Relaxed structures: I41/amd TiO2(112) on I41/a AgTcO4(001)

1 cell of TiO2(112) on 1 of AgTcO4(001), with [11-1] along [100]; the film is strained by −2.4% and −4.3% in the plane and +3.8% along its normal. The learned potential PET-MAD placed the film on the substrate, for up to three pairs of terminations. DFT then relaxed up to 6 Å on each side of the interface, with the rest of the substrate held and the rest of the film rigid, and the same atoms of each slab alone.

The interface (8 Ag, 64 O, 8 Tc and 16 Ti atoms), relaxed in r2SCAN+rVV10:
96
Lattice="5.2266 0 0 0 5.2266 0 0 0 56" pbc="T T F"
O 3.758 0.839 7.101
O 1.46 4.388 7.1
Tc 2.61 5.226 8.049
Ag 5.222 2.612 8.182
O 1.785 1.201 8.995
O 3.436 4.027 8.999
O 4.447 1.225 10.088
O 0.774 4.006 10.082
Tc 5.226 0.001 11.028
Ag 2.609 2.612 10.965
O 1.219 0.755 11.986
O 4.009 4.471 11.988
O 4 1.883 12.974
O 1.227 3.343 12.974
Ag 2.613 0 13.94
Tc 0 2.613 13.94
O 0.73 1.387 14.906
O 4.497 3.84 14.906
O 3.343 1.387 15.835
O 1.883 3.84 15.835
Ag 0 0 16.801
Tc 2.613 2.613 16.801
O 1.387 1.883 17.767
O 3.84 3.343 17.767
O 3.84 0.73 18.697
O 1.387 4.497 18.697
Tc 2.613 0 19.663
Ag 0 2.613 19.663
O 1.883 1.227 20.629
O 3.343 4 20.629
O 4.497 1.227 21.558
O 0.73 4 21.558
Tc 0 0 22.524
Ag 2.613 2.613 22.524
O 1.227 0.73 23.49
O 4 4.497 23.49
O 3.994 1.875 24.426
O 1.245 3.353 24.445
Tc 0.003 2.604 25.386
Ag 2.61 5.205 25.446
O 0.733 1.37 26.35
O 4.502 3.826 26.365
O 3.319 1.364 27.384
O 1.934 3.758 27.471
Ag 5.198 0.01 28.133
Tc 2.606 2.521 28.45
O 1.356 1.77 29.391
O 3.842 3.181 29.45
O 3.63 0.491 30.113
O 1.001 4.429 30.074
Ti 2.061 0.454 31.052
Ti 4.665 4.407 31.06
O 2.88 4.49 32.145
O 0.275 0.343 32.17
O 2.176 1.913 32.318
O 4.793 2.944 32.317
Ti 0.582 1.714 33.425
Ti 3.195 3.138 33.429
O 4.124 1.81 34.443
O 1.513 3.046 34.444
O 0.924 0.452 34.84
O 3.533 4.414 34.828
Ti 4.473 0.552 35.841
Ti 1.859 4.303 35.84
O 2.812 0.405 36.875
O 0.193 4.437 36.865
O 4.779 1.837 37.227
O 2.169 3.03 37.235
Ti 3.116 1.69 38.26
Ti 0.503 3.166 38.261
O 1.45 1.824 39.285
O 4.068 3.019 39.295
O 0.809 4.45 39.647
O 3.426 0.417 39.656
Ti 1.759 0.552 40.681
Ti 4.372 4.303 40.68
O 0.098 0.405 41.715
O 2.706 4.437 41.705
O 2.065 1.837 42.068
O 4.682 3.03 42.076
Ti 0.402 1.69 43.1
Ti 3.016 3.166 43.102
O 3.972 1.801 44.117
O 1.36 3.054 44.12
O 0.767 0.431 44.482
O 3.38 4.43 44.479
Ti 4.308 0.485 45.505
Ti 1.694 4.37 45.503
O 2.707 0.395 46.593
O 0.092 4.463 46.592
O 4.716 1.806 46.804
O 2.102 3.054 46.805
Ti 2.9 1.889 47.871
Ti 0.286 2.969 47.874
O 1.413 1.844 48.879
O 4.024 3.018 48.878

The strained slab of I41/amd TiO2(112) alone (32 O and 16 Ti atoms), relaxed in r2SCAN+rVV10:
48
Lattice="5.2266 0 0 0 5.2266 0 0 0 32" pbc="T T F"
O 3.502 0.391 6.599
O 0.887 4.468 6.597
Ti 2.006 0.369 7.593
Ti 4.619 4.485 7.593
O 0.183 0.388 8.703
O 2.796 4.46 8.698
O 2.147 1.886 8.838
O 4.761 2.966 8.838
Ti 0.57 1.743 9.957
Ti 3.183 3.111 9.958
O 4.103 1.805 10.975
O 1.491 3.048 10.975
O 0.915 0.454 11.357
O 3.526 4.405 11.351
Ti 4.471 0.552 12.367
Ti 1.858 4.302 12.365
O 2.81 0.405 13.401
O 0.192 4.437 13.39
O 4.778 1.836 13.753
O 2.168 3.029 13.761
Ti 3.114 1.689 14.786
Ti 0.501 3.165 14.787
O 1.448 1.823 15.81
O 4.067 3.018 15.821
O 3.424 0.416 16.181
O 0.807 4.45 16.173
Ti 1.758 0.552 17.207
Ti 4.37 4.302 17.206
O 0.096 0.405 18.241
O 2.704 4.437 18.231
O 2.064 1.836 18.593
O 4.681 3.029 18.602
Ti 0.4 1.689 19.626
Ti 3.014 3.165 19.627
O 3.97 1.801 20.643
O 1.358 3.054 20.646
O 0.766 0.431 21.007
O 3.378 4.429 21.005
Ti 4.306 0.484 22.03
Ti 1.692 4.369 22.029
O 2.705 0.394 23.118
O 0.09 4.463 23.117
O 4.715 1.805 23.329
O 2.1 3.053 23.331
Ti 2.898 1.888 24.397
Ti 0.285 2.969 24.399
O 1.412 1.844 25.405
O 4.022 3.017 25.404
